Relaxed structures from a DFT study of interstitial B inside the layer in free-standing monolayer 2H-WSe2

They can include metastable forms and reference structures, such as a clean host or a free molecule. Learned potentials proposed many of the starting structures, and made any amorphous part.

A slab (BSe72W36, charge -2, net moment 1 μB), relaxed in r2SCAN+rVV10:
109
Lattice="19.7951 0 0 -9.8975 17.143 0 0 0 19" pbc="T T F"
Se 0.002 2.002 7.716
Se -6.514 13.281 7.743
Se 6.514 13.279 7.74
Se 6.598 1.899 7.835
Se 9.898 1.904 7.838
Se 13.199 1.899 7.835
Se -1.655 4.787 7.838
Se 1.656 4.787 7.838
Se 4.951 4.765 7.836
Se 8.25 4.76 7.837
Se 11.547 4.76 7.837
Se 14.845 4.765 7.835
Se -3.292 7.62 7.829
Se 0 7.627 7.832
Se 3.293 7.62 7.83
Se 6.599 7.617 7.838
Se 9.898 7.618 7.835
Se 13.198 7.617 7.838
Se -4.933 10.46 7.841
Se -1.643 10.474 7.833
Se 1.644 10.474 7.833
Se 4.933 10.459 7.84
Se 8.236 10.475 7.841
Se 11.56 10.475 7.84
Se -3.274 13.331 7.844
Se 0 13.322 7.823
Se 3.275 13.331 7.844
Se -4.942 16.18 7.843
Se -1.645 16.189 7.834
Se 1.646 16.189 7.834
Se 4.944 16.18 7.844
Se 3.287 1.923 7.852
Se 16.51 1.923 7.852
Se 9.897 13.316 7.876
Se -8.236 16.204 7.872
Se 8.239 16.203 7.871
W 3.316 0.008 9.5
W 16.484 0.007 9.5
W 0 0.267 9.5
W -1.583 2.878 9.5
W 1.586 2.88 9.5
W 4.964 2.866 9.5
W 8.243 2.853 9.5
W 11.554 2.852 9.5
W 14.833 2.868 9.5
W -3.308 5.729 9.5
W 0.001 5.732 9.5
W 3.308 5.728 9.5
W 6.6 5.712 9.5
W 9.898 5.715 9.5
W 13.198 5.711 9.5
W -4.932 8.557 9.5
W -1.65 8.573 9.5
W 1.651 8.572 9.5
W 4.934 8.558 9.5
W 8.251 8.568 9.5
W 11.546 8.569 9.5
W -6.568 11.442 9.5
W -3.284 11.419 9.5
W 0 11.429 9.5
W 3.285 11.419 9.5
W 6.567 11.442 9.5
W 9.899 11.4 9.5
W -8.033 14.167 9.5
W -4.954 14.249 9.5
W 4.957 14.246 9.5
W 8.031 14.167 9.5
W -1.618 14.283 9.5
W 1.618 14.285 9.499
B 9.895 15.254 9.5
W -3.29 17.138 9.5
W 0.002 17.139 9.5
W 3.29 17.138 9.5
Se 3.287 1.923 11.148
Se 16.51 1.923 11.148
Se 9.897 13.316 11.124
Se -8.236 16.204 11.128
Se 8.239 16.203 11.129
Se 6.598 1.899 11.165
Se 9.898 1.904 11.161
Se 13.199 1.898 11.164
Se -1.655 4.787 11.161
Se 1.656 4.788 11.162
Se 4.951 4.765 11.164
Se 8.25 4.76 11.162
Se 11.547 4.76 11.162
Se 14.845 4.765 11.164
Se -3.292 7.62 11.171
Se 0 7.627 11.167
Se 3.293 7.62 11.17
Se 6.599 7.617 11.161
Se 9.898 7.618 11.165
Se 13.198 7.617 11.161
Se -4.932 10.459 11.159
Se -1.643 10.474 11.167
Se 1.644 10.474 11.166
Se 4.933 10.459 11.159
Se 8.236 10.475 11.159
Se 11.56 10.475 11.16
Se -3.274 13.331 11.156
Se 0 13.322 11.177
Se 3.275 13.331 11.155
Se -4.942 16.18 11.157
Se -1.645 16.189 11.165
Se 1.646 16.189 11.165
Se 4.944 16.179 11.155
Se 0.002 2.002 11.284
Se -6.514 13.28 11.257
Se 6.514 13.279 11.259

A slab (BSe72W36, net moment 1 μB), relaxed in r2SCAN+rVV10:
109
Lattice="19.7951 0 0 -9.8975 17.143 0 0 0 19" pbc="T T F"
Se 6.587 13.324 7.226
Se 4.935 16.185 7.227
Se 3.291 1.9 7.308
Se 6.594 1.905 7.291
Se 9.897 1.906 7.276
Se 13.201 1.909 7.271
Se 16.515 1.921 7.28
Se -1.646 4.753 7.303
Se 1.644 4.752 7.306
Se 4.947 4.757 7.291
Se 8.249 4.762 7.28
Se 11.55 4.764 7.28
Se 14.85 4.763 7.285
Se -3.3 7.615 7.289
Se -0.003 7.611 7.291
Se 3.297 7.614 7.282
Se 6.599 7.617 7.276
Se 9.901 7.62 7.28
Se 13.197 7.619 7.285
Se -4.952 10.477 7.289
Se -1.655 10.473 7.283
Se 1.642 10.469 7.273
Se 4.947 10.471 7.266
Se 8.254 10.478 7.271
Se 11.55 10.478 7.285
Se -6.604 13.341 7.303
Se -3.307 13.334 7.291
Se -0.009 13.33 7.273
Se 3.287 13.326 7.256
Se 9.922 13.341 7.28
Se -4.96 16.19 7.306
Se -1.655 16.191 7.282
Se 1.644 16.192 7.266
Se 8.288 16.213 7.271
Se -0.005 1.85 7.397
Se -8.298 16.214 7.397
W 9.901 -0.001 8.939
W 8.252 2.858 8.947
W 11.55 2.855 8.939
W 14.849 2.852 8.942
W 6.602 5.716 8.947
W 9.899 5.715 8.945
W 13.198 5.713 8.949
W 1.65 8.572 8.947
W 4.95 8.574 8.939
W 8.248 8.575 8.939
W 11.547 8.573 8.949
W -0.001 11.427 8.941
W 3.297 11.427 8.928
W 6.597 11.438 8.923
W 9.894 11.433 8.941
W -1.649 14.285 8.947
W 1.647 14.285 8.928
W 4.951 14.287 8.903
W 8.213 14.292 8.892
W 3.307 17.137 8.923
W 6.587 17.11 8.892
W 3.319 0.013 8.988
W 6.604 -0.001 8.956
W 1.671 2.867 8.988
W 4.95 2.857 8.964
W 18.133 2.868 8.992
W -0.005 5.716 8.968
W 3.302 5.719 8.956
W 16.494 5.713 8.957
W -1.652 8.572 8.953
W 14.844 8.57 8.952
W -3.299 11.426 8.953
W 13.195 11.427 8.957
W -4.95 14.28 8.968
W 11.551 14.269 8.992
W 9.831 17.104 9.134
B 8.024 16.061 10.191
Se 6.611 1.907 10.619
Se 9.905 1.902 10.607
Se 13.199 1.892 10.599
Se 16.484 1.852 10.606
Se 14.843 4.75 10.615
Se -1.663 4.781 10.642
Se 1.658 4.787 10.635
Se 4.958 4.771 10.619
Se 8.252 4.764 10.611
Se 11.548 4.757 10.609
Se -3.303 7.622 10.618
Se 0.001 7.63 10.62
Se 3.305 7.63 10.613
Se 6.6 7.626 10.607
Se 9.894 7.621 10.609
Se 13.194 7.617 10.615
Se -4.948 10.471 10.618
Se -1.646 10.478 10.615
Se 1.654 10.483 10.604
Se 4.953 10.489 10.595
Se 8.238 10.484 10.599
Se 11.535 10.479 10.615
Se -6.588 13.311 10.642
Se -3.289 13.328 10.62
Se 0.008 13.334 10.604
Se 3.309 13.339 10.582
Se 9.846 13.349 10.606
Se 6.598 13.36 10.584
Se -4.922 16.185 10.635
Se -1.636 16.189 10.613
Se 1.663 16.187 10.595
Se 4.972 16.177 10.584
Se 3.319 1.916 10.656
Se 0.006 1.998 10.671
Se -8.164 16.148 10.671
Se 8.844 16.534 11.774

A slab (BSe72W36, net moment 1 μB), relaxed in HSE06:
109
Lattice="19.7233 0 0 -9.8616 17.0809 0 0 0 19" pbc="T T F"
Se 6.564 13.276 7.236
Se 4.918 16.126 7.236
Se 3.279 1.892 7.318
Se 6.569 1.898 7.299
Se 9.86 1.899 7.284
Se 13.153 1.902 7.279
Se 16.455 1.914 7.292
Se -1.641 4.735 7.311
Se 1.637 4.733 7.315
Se 4.928 4.74 7.299
Se 8.219 4.745 7.288
Se 11.508 4.746 7.287
Se 14.796 4.745 7.294
Se -3.289 7.587 7.296
Se -0.004 7.582 7.299
Se 3.285 7.586 7.289
Se 6.575 7.589 7.284
Se 9.865 7.592 7.287
Se 13.149 7.591 7.292
Se -4.935 10.438 7.296
Se -1.65 10.434 7.29
Se 1.636 10.43 7.28
Se 4.929 10.432 7.273
Se 8.224 10.439 7.279
Se 11.507 10.44 7.294
Se -6.581 13.292 7.311
Se -3.297 13.285 7.299
Se -0.01 13.282 7.28
Se 3.275 13.277 7.262
Se 9.885 13.293 7.292
Se -4.943 16.131 7.315
Se -1.649 16.132 7.288
Se 1.638 16.133 7.272
Se 8.262 16.156 7.291
Se -0.005 1.842 7.408
Se -8.268 16.155 7.408
W 9.864 -0.001 8.943
W 11.507 2.844 8.943
W 14.793 2.841 8.947
W 9.862 5.693 8.948
W 4.931 8.542 8.943
W 8.217 8.543 8.943
W -0.002 11.385 8.944
W 3.285 11.385 8.931
W 6.572 11.395 8.928
W 9.857 11.39 8.948
W -1.644 14.233 8.95
W 1.641 14.232 8.931
W 4.931 14.233 8.908
W 8.182 14.238 8.901
W 6.561 17.047 8.901
W 3.293 17.074 8.928
W 3.306 0.013 8.994
W 6.58 -0.001 8.96
W 4.932 2.847 8.969
W 8.221 2.848 8.95
W 1.665 2.856 8.994
W 18.068 2.86 8.999
W -0.006 5.694 8.972
W 3.29 5.698 8.961
W 6.577 5.695 8.951
W 13.15 5.692 8.953
W 16.434 5.693 8.962
W -1.646 8.54 8.956
W 1.643 8.54 8.95
W 11.505 8.541 8.953
W 14.79 8.538 8.956
W -3.288 11.384 8.956
W 13.147 11.385 8.962
W -4.932 14.228 8.972
W 11.511 14.216 8.999
W 9.802 17.045 9.144
B 7.99 16.001 10.208
Se 16.423 1.846 10.609
Se 6.588 1.9 10.62
Se 9.868 1.895 10.607
Se 13.149 1.884 10.6
Se 8.222 4.746 10.612
Se 11.505 4.739 10.609
Se 14.788 4.733 10.616
Se -1.658 4.767 10.644
Se 1.653 4.771 10.637
Se 4.94 4.754 10.62
Se -3.291 7.594 10.619
Se 0.001 7.602 10.62
Se 3.293 7.603 10.613
Se 6.575 7.598 10.607
Se 9.857 7.593 10.609
Se 13.145 7.589 10.616
Se -4.93 10.433 10.619
Se -1.64 10.44 10.614
Se 1.648 10.444 10.603
Se 4.933 10.45 10.595
Se 8.207 10.445 10.6
Se 11.493 10.439 10.617
Se -6.562 13.261 10.644
Se -3.277 13.28 10.62
Se 0.008 13.285 10.603
Se 3.295 13.289 10.582
Se 6.57 13.309 10.586
Se 9.81 13.299 10.609
Se -4.903 16.126 10.636
Se -1.63 16.13 10.613
Se 1.655 16.127 10.595
Se 4.95 16.115 10.586
Se 3.309 1.91 10.658
Se 0.005 1.998 10.676
Se -8.128 16.085 10.676
Se 8.834 16.486 11.764

A slab (BSe72W36, charge +1), relaxed in HSE06:
109
Lattice="19.7233 0 0 -9.8616 17.0809 0 0 0 19" pbc="T T F"
Se 0.001 2.137 7.721
Se 3.262 1.923 7.845
Se 6.557 1.886 7.843
Se 9.862 1.882 7.836
Se 13.167 1.886 7.842
Se 16.463 1.922 7.844
Se 4.927 4.745 7.834
Se 8.215 4.716 7.837
Se 11.509 4.716 7.836
Se 14.797 4.745 7.833
Se -1.658 4.833 7.834
Se 1.658 4.833 7.835
Se 9.862 7.541 7.833
Se -3.29 7.62 7.832
Se 0 7.642 7.832
Se 3.29 7.62 7.833
Se 6.567 7.559 7.835
Se 13.157 7.559 7.835
Se -4.928 10.423 7.831
Se 4.928 10.422 7.832
Se 8.201 10.359 7.836
Se 11.522 10.36 7.836
Se -1.646 10.463 7.836
Se 1.646 10.462 7.836
Se 9.862 13.109 7.789
Se -6.574 13.234 7.816
Se 6.574 13.232 7.816
Se -3.304 13.291 7.845
Se 0 13.299 7.836
Se 3.304 13.291 7.845
Se -4.97 16.127 7.837
Se -1.655 16.132 7.839
Se 1.656 16.132 7.839
Se 4.971 16.127 7.837
Se -8.284 16.134 7.9
Se 8.286 16.133 7.9
W 3.266 0.017 9.5
W 16.459 0.016 9.5
W 0.001 0.448 9.5
W 8.214 2.825 9.5
W 11.51 2.824 9.5
W -1.624 2.945 9.5
W 1.625 2.945 9.5
W 4.913 2.854 9.5
W 14.811 2.854 9.5
W -3.304 5.735 9.5
W 3.304 5.735 9.5
W 6.572 5.669 9.501
W 9.862 5.656 9.5
W 13.152 5.669 9.5
W 0 5.76 9.5
W 4.935 8.536 9.501
W 8.215 8.48 9.501
W 11.508 8.48 9.5
W 14.788 8.537 9.5
W -1.647 8.571 9.5
W 1.647 8.571 9.5
W 6.57 11.344 9.5
W 9.862 11.277 9.5
W 13.153 11.345 9.5
W -3.298 11.389 9.5
W 0 11.407 9.5
W 3.298 11.388 9.5
W 8.248 14.047 9.5
W 11.474 14.049 9.5
W -4.971 14.225 9.5
W -1.65 14.239 9.5
W 1.65 14.239 9.5
W 4.971 14.225 9.5
B 9.86 15.542 9.5
W -3.313 17.065 9.5
W 0 17.073 9.5
W 3.314 17.065 9.5
Se -8.284 16.134 11.101
Se 8.285 16.133 11.1
Se 3.262 1.923 11.156
Se 6.558 1.886 11.158
Se 9.862 1.882 11.164
Se 13.167 1.886 11.157
Se 16.463 1.922 11.155
Se 4.927 4.745 11.167
Se 8.215 4.715 11.164
Se 11.509 4.715 11.164
Se 14.797 4.745 11.167
Se -1.658 4.833 11.165
Se 1.658 4.833 11.166
Se 9.862 7.541 11.168
Se -3.29 7.62 11.168
Se 0 7.642 11.169
Se 3.29 7.62 11.168
Se 6.567 7.558 11.166
Se 13.157 7.559 11.166
Se -4.928 10.423 11.169
Se 4.927 10.423 11.169
Se 8.201 10.36 11.165
Se 11.522 10.36 11.165
Se -1.646 10.462 11.164
Se 1.646 10.462 11.164
Se 9.862 13.109 11.211
Se -6.574 13.234 11.184
Se 6.573 13.233 11.185
Se -3.304 13.291 11.155
Se 0 13.299 11.164
Se 3.304 13.291 11.155
Se -4.97 16.127 11.163
Se -1.655 16.132 11.161
Se 1.656 16.132 11.161
Se 4.971 16.127 11.162
Se 0 2.137 11.279

A slab (BSe72W36, net moment 1 μB), relaxed in HSE06:
109
Lattice="19.7233 0 0 -9.8616 17.0809 0 0 0 19" pbc="T T F"
Se -6.413 13.193 7.733
Se 3.269 1.888 7.841
Se 6.56 1.894 7.843
Se 9.844 1.907 7.838
Se 13.123 1.913 7.838
Se 16.403 1.935 7.839
Se -0.028 1.969 7.782
Se 1.642 4.749 7.843
Se 4.925 4.743 7.838
Se -1.656 4.765 7.836
Se 8.208 4.751 7.838
Se 11.489 4.757 7.838
Se 14.775 4.762 7.836
Se -3.275 7.585 7.833
Se 0.008 7.589 7.836
Se 3.288 7.591 7.836
Se 6.573 7.598 7.838
Se 9.858 7.607 7.843
Se 13.148 7.595 7.836
Se -4.885 10.399 7.838
Se -1.619 10.424 7.833
Se 1.649 10.432 7.835
Se 4.926 10.437 7.843
Se 11.526 10.448 7.846
Se 8.217 10.46 7.841
Se -3.23 13.265 7.837
Se 0.011 13.277 7.833
Se 3.262 13.286 7.836
Se 6.496 13.273 7.782
Se -4.927 16.11 7.845
Se -1.646 16.131 7.836
Se 1.62 16.139 7.836
Se 4.882 16.142 7.839
Se 8.123 16.186 7.837
Se 9.878 13.319 7.893
Se -8.237 16.102 7.892
W 9.846 0.008 9.5
W 13.112 0.013 9.5
W 16.363 0.042 9.5
W -0.075 0.166 9.5
W 1.614 2.845 9.5
W 4.913 2.846 9.5
W -1.656 2.876 9.5
W 8.203 2.853 9.5
W 11.484 2.86 9.5
W 14.764 2.872 9.5
W -0.005 5.699 9.5
W 3.288 5.698 9.5
W 6.568 5.698 9.5
W 9.85 5.704 9.5
W 13.135 5.704 9.5
W 16.426 5.702 9.5
W -4.914 8.517 9.5
W -1.631 8.533 9.5
W 1.648 8.538 9.5
W 4.927 8.537 9.5
W 11.514 8.549 9.5
W 8.21 8.558 9.5
W -6.506 11.373 9.5
W -3.249 11.366 9.5
W 0.013 11.38 9.5
W 3.279 11.389 9.5
W 6.56 11.414 9.5
W 9.871 11.39 9.5
W -7.901 14.052 9.5
W -4.883 14.182 9.5
W -1.614 14.232 9.5
W 1.631 14.238 9.5
W 4.897 14.229 9.5
W 8.033 14.215 9.5
B 10.049 15.068 9.499
W -6.57 17.072 9.5
W -3.289 17.069 9.5
Se 9.878 13.319 11.107
Se -8.237 16.102 11.108
Se 3.269 1.888 11.159
Se 6.56 1.894 11.157
Se 9.844 1.906 11.162
Se 13.123 1.913 11.162
Se 16.403 1.935 11.161
Se -0.028 1.969 11.217
Se 1.642 4.749 11.157
Se 4.925 4.743 11.162
Se -1.656 4.765 11.164
Se 8.208 4.751 11.162
Se 11.489 4.757 11.162
Se 14.775 4.762 11.164
Se -3.275 7.585 11.167
Se 0.008 7.589 11.165
Se 3.288 7.591 11.165
Se 6.573 7.598 11.162
Se 9.858 7.607 11.157
Se 13.148 7.595 11.165
Se -4.885 10.399 11.163
Se -1.619 10.424 11.167
Se 1.649 10.432 11.165
Se 4.926 10.437 11.157
Se 11.526 10.448 11.154
Se 8.217 10.46 11.159
Se -3.23 13.265 11.163
Se 0.011 13.277 11.167
Se 3.262 13.286 11.164
Se 6.496 13.273 11.218
Se -4.927 16.11 11.155
Se -1.646 16.131 11.165
Se 1.62 16.139 11.164
Se 4.882 16.142 11.161
Se 8.123 16.186 11.162
Se -6.413 13.193 11.267

A slab (BSe72W36, net moment 1 μB), relaxed in HSE06:
109
Lattice="19.7233 0 0 -9.8616 17.0809 0 0 0 19" pbc="T T F"
Se 0 2.088 7.733
Se 3.269 1.917 7.845
Se 6.563 1.892 7.843
Se 9.862 1.891 7.837
Se 13.16 1.892 7.843
Se 16.455 1.917 7.845
Se 4.929 4.748 7.835
Se 8.216 4.73 7.837
Se 11.507 4.73 7.837
Se 14.795 4.748 7.835
Se -1.655 4.809 7.837
Se 1.655 4.809 7.837
Se -3.286 7.611 7.832
Se 0 7.626 7.832
Se 3.287 7.611 7.832
Se 6.569 7.574 7.835
Se 9.862 7.567 7.838
Se 13.155 7.574 7.835
Se -4.92 10.423 7.835
Se 4.92 10.423 7.835
Se 8.203 10.397 7.839
Se 11.52 10.397 7.839
Se -1.641 10.452 7.834
Se 1.642 10.452 7.834
Se -6.527 13.231 7.782
Se 6.527 13.231 7.782
Se 9.862 13.182 7.838
Se -3.284 13.287 7.843
Se 0 13.291 7.835
Se 3.285 13.287 7.843
Se -4.949 16.126 7.841
Se -1.648 16.133 7.838
Se 1.648 16.133 7.838
Se 4.95 16.126 7.841
Se -8.255 16.135 7.894
Se 8.255 16.135 7.894
W 3.282 0.013 9.5
W 16.442 0.013 9.5
W 0 0.372 9.501
W 8.216 2.836 9.499
W 11.508 2.836 9.499
W -1.622 2.92 9.5
W 1.622 2.92 9.5
W 4.919 2.856 9.5
W 14.804 2.856 9.5
W -3.3 5.726 9.499
W 0 5.743 9.499
W 3.3 5.726 9.499
W 6.573 5.682 9.499
W 9.862 5.674 9.499
W 13.151 5.682 9.499
W -4.928 8.534 9.499
W 4.929 8.533 9.499
W 8.211 8.508 9.5
W 11.512 8.508 9.5
W -1.644 8.56 9.499
W 1.644 8.56 9.499
W 9.862 11.309 9.5
W -6.554 11.368 9.5
W -3.285 11.385 9.499
W 0 11.398 9.499
W 3.285 11.385 9.499
W 6.555 11.368 9.5
W -8.111 14.09 9.501
W 8.11 14.091 9.501
W -4.947 14.214 9.5
W -1.639 14.238 9.499
W 1.639 14.238 9.499
W 4.947 14.214 9.5
B 9.862 15.408 9.506
W -3.298 17.071 9.5
W 0 17.078 9.499
W 3.298 17.071 9.5
Se -8.254 16.136 11.108
Se 8.254 16.135 11.108
Se 3.269 1.917 11.155
Se 6.563 1.892 11.157
Se 9.862 1.891 11.162
Se 13.16 1.892 11.157
Se 16.454 1.917 11.154
Se 4.929 4.748 11.164
Se 8.216 4.73 11.162
Se 11.507 4.73 11.162
Se 14.795 4.748 11.164
Se -1.655 4.81 11.162
Se 1.655 4.81 11.162
Se -3.286 7.611 11.166
Se 0 7.626 11.166
Se 3.286 7.611 11.166
Se 6.569 7.574 11.164
Se 9.862 7.567 11.162
Se 13.155 7.574 11.163
Se -4.919 10.422 11.164
Se 4.919 10.422 11.164
Se 8.203 10.397 11.161
Se 11.521 10.397 11.161
Se -1.641 10.452 11.164
Se 1.642 10.452 11.164
Se -6.525 13.23 11.218
Se 6.525 13.23 11.219
Se 9.862 13.181 11.164
Se -3.284 13.287 11.156
Se 0 13.291 11.164
Se 3.284 13.287 11.156
Se -4.949 16.126 11.159
Se -1.648 16.133 11.161
Se 1.648 16.133 11.161
Se 4.949 16.126 11.159
Se 0 2.09 11.267

A slab (BSe72W36, charge -1), relaxed in HSE06:
109
Lattice="19.7233 0 0 -9.8616 17.0809 0 0 0 19" pbc="T T F"
Se 3.283 1.914 7.844
Se 6.572 1.899 7.843
Se 9.862 1.901 7.84
Se 13.152 1.899 7.843
Se 16.441 1.914 7.844
Se 0 2.017 7.752
Se 8.219 4.747 7.839
Se 11.505 4.747 7.839
Se -1.65 4.776 7.841
Se 1.651 4.776 7.841
Se 4.932 4.753 7.838
Se 14.792 4.752 7.838
Se -3.282 7.598 7.834
Se 0 7.603 7.835
Se 3.282 7.598 7.834
Se 6.571 7.591 7.837
Se 9.862 7.597 7.844
Se 13.153 7.591 7.837
Se -4.909 10.422 7.841
Se -1.636 10.436 7.834
Se 1.636 10.437 7.834
Se 4.91 10.422 7.841
Se 8.204 10.439 7.844
Se 11.519 10.439 7.844
Se -6.475 13.231 7.753
Se 6.476 13.23 7.753
Se -3.259 13.28 7.84
Se 0 13.281 7.834
Se 3.26 13.28 7.84
Se -4.92 16.124 7.844
Se -1.639 16.133 7.837
Se 1.639 16.133 7.837
Se 4.921 16.124 7.844
Se 9.862 13.274 7.886
Se -8.206 16.142 7.886
Se 8.207 16.142 7.886
W 3.311 0.016 9.5
W 9.862 0.003 9.5
W 16.413 0.016 9.5
W 0 0.257 9.5
W 11.505 2.85 9.5
W -1.621 2.883 9.5
W 1.622 2.883 9.5
W 4.93 2.86 9.5
W 8.219 2.85 9.5
W 14.794 2.86 9.5
W -3.294 5.712 9.5
W 0 5.718 9.5
W 3.294 5.712 9.5
W 6.575 5.696 9.5
W 9.862 5.696 9.5
W 13.149 5.696 9.5
W -4.921 8.53 9.5
W -1.64 8.545 9.5
W 1.64 8.545 9.5
W 4.921 8.53 9.5
W 8.208 8.539 9.5
W 11.516 8.539 9.5
W -6.535 11.393 9.5
W -3.268 11.38 9.5
W 0 11.386 9.5
W 3.268 11.38 9.5
W 6.535 11.393 9.5
W 9.862 11.363 9.5
W -7.999 14.112 9.5
W 7.999 14.112 9.5
W -4.913 14.201 9.5
W -1.627 14.235 9.5
W 1.627 14.235 9.5
W 4.913 14.201 9.5
B 9.862 15.187 9.5
W -3.278 17.077 9.5
W 3.279 17.077 9.5
Se 9.862 13.275 11.115
Se -8.206 16.143 11.114
Se 8.207 16.143 11.114
Se 3.283 1.914 11.156
Se 6.572 1.899 11.157
Se 9.862 1.901 11.161
Se 13.152 1.899 11.157
Se 16.441 1.914 11.156
Se 0 2.017 11.248
Se 8.219 4.747 11.161
Se 11.505 4.747 11.161
Se -1.65 4.776 11.16
Se 1.651 4.776 11.16
Se 4.932 4.753 11.163
Se 14.792 4.752 11.163
Se -3.282 7.598 11.166
Se 0 7.603 11.165
Se 3.282 7.598 11.166
Se 6.571 7.591 11.163
Se 9.862 7.597 11.157
Se 13.153 7.591 11.163
Se -4.91 10.422 11.159
Se -1.636 10.436 11.166
Se 1.636 10.436 11.166
Se 4.91 10.422 11.16
Se 8.204 10.439 11.156
Se 11.52 10.439 11.156
Se -6.475 13.231 11.248
Se 6.476 13.231 11.248
Se -3.259 13.28 11.16
Se 0 13.281 11.166
Se 3.259 13.279 11.16
Se -4.92 16.124 11.156
Se -1.639 16.133 11.163
Se 1.639 16.133 11.163
Se 4.921 16.124 11.156

A slab (BSe72W36, charge +1), relaxed in rev-vdW-DF2:
109
Lattice="19.8263 0 0 -9.9132 17.1701 0 0 0 19" pbc="T T F"
Se 0 2.139 7.695
Se 3.278 1.935 7.825
Se 6.592 1.898 7.824
Se 9.913 1.894 7.817
Se 13.234 1.898 7.824
Se 16.549 1.936 7.825
Se 8.258 4.743 7.817
Se 11.569 4.743 7.817
Se 4.952 4.771 7.814
Se 14.874 4.771 7.814
Se -1.666 4.855 7.816
Se 1.666 4.855 7.816
Se 6.602 7.6 7.816
Se 9.913 7.582 7.813
Se 13.225 7.6 7.816
Se -3.307 7.66 7.814
Se 0 7.68 7.813
Se 3.307 7.66 7.814
Se 8.245 10.417 7.816
Se 11.581 10.417 7.816
Se -4.954 10.479 7.813
Se -1.654 10.518 7.817
Se 1.655 10.518 7.817
Se 4.954 10.479 7.813
Se 9.914 13.183 7.768
Se -6.606 13.305 7.796
Se 6.607 13.305 7.796
Se -3.32 13.362 7.826
Se 0 13.37 7.818
Se 3.32 13.362 7.826
Se -4.995 16.214 7.819
Se -1.664 16.218 7.82
Se 1.664 16.219 7.82
Se 4.995 16.214 7.819
Se -8.319 16.219 7.876
Se 8.319 16.22 7.876
W 3.283 0.02 9.5
W 16.543 0.021 9.5
W 0 0.449 9.499
W 8.257 2.841 9.501
W 11.569 2.842 9.501
W 4.939 2.87 9.501
W 14.887 2.871 9.501
W -1.629 2.956 9.501
W 1.629 2.955 9.501
W 6.606 5.701 9.501
W 9.913 5.688 9.501
W 13.22 5.701 9.501
W -3.321 5.764 9.501
W 0 5.788 9.501
W 3.321 5.764 9.501
W 8.259 8.527 9.501
W 11.567 8.527 9.501
W -1.655 8.615 9.501
W 1.656 8.615 9.501
W 4.961 8.582 9.501
W 14.865 8.582 9.501
W 9.913 11.34 9.501
W -3.316 11.449 9.501
W 3.316 11.449 9.501
W 6.606 11.405 9.501
W 13.221 11.406 9.501
W 0 11.467 9.501
W 8.288 14.124 9.501
W 11.539 14.124 9.501
W -4.996 14.301 9.501
W -1.658 14.316 9.501
W 1.658 14.316 9.501
W 4.996 14.301 9.501
B 9.915 15.614 9.503
W -3.329 17.157 9.501
W 0 17.164 9.501
W 3.329 17.157 9.501
Se -8.32 16.22 11.124
Se 8.319 16.221 11.124
Se 3.277 1.935 11.176
Se 6.592 1.898 11.178
Se 9.913 1.894 11.185
Se 13.235 1.898 11.178
Se 16.549 1.935 11.177
Se 8.258 4.742 11.184
Se 11.569 4.742 11.185
Se 4.952 4.771 11.188
Se 14.874 4.771 11.188
Se -1.666 4.855 11.186
Se 1.666 4.854 11.186
Se 6.602 7.6 11.186
Se 9.913 7.582 11.189
Se 13.225 7.6 11.186
Se -3.307 7.66 11.188
Se 0 7.68 11.189
Se 3.307 7.66 11.188
Se 8.245 10.417 11.186
Se 11.581 10.417 11.186
Se -4.954 10.479 11.189
Se -1.654 10.518 11.185
Se 1.655 10.518 11.185
Se 4.954 10.479 11.189
Se 9.914 13.183 11.234
Se -6.606 13.306 11.206
Se 6.607 13.306 11.205
Se -3.32 13.362 11.176
Se 0 13.37 11.184
Se 3.32 13.362 11.176
Se -4.995 16.214 11.182
Se -1.664 16.218 11.182
Se 1.664 16.218 11.182
Se 4.995 16.214 11.183
Se 0 2.137 11.305
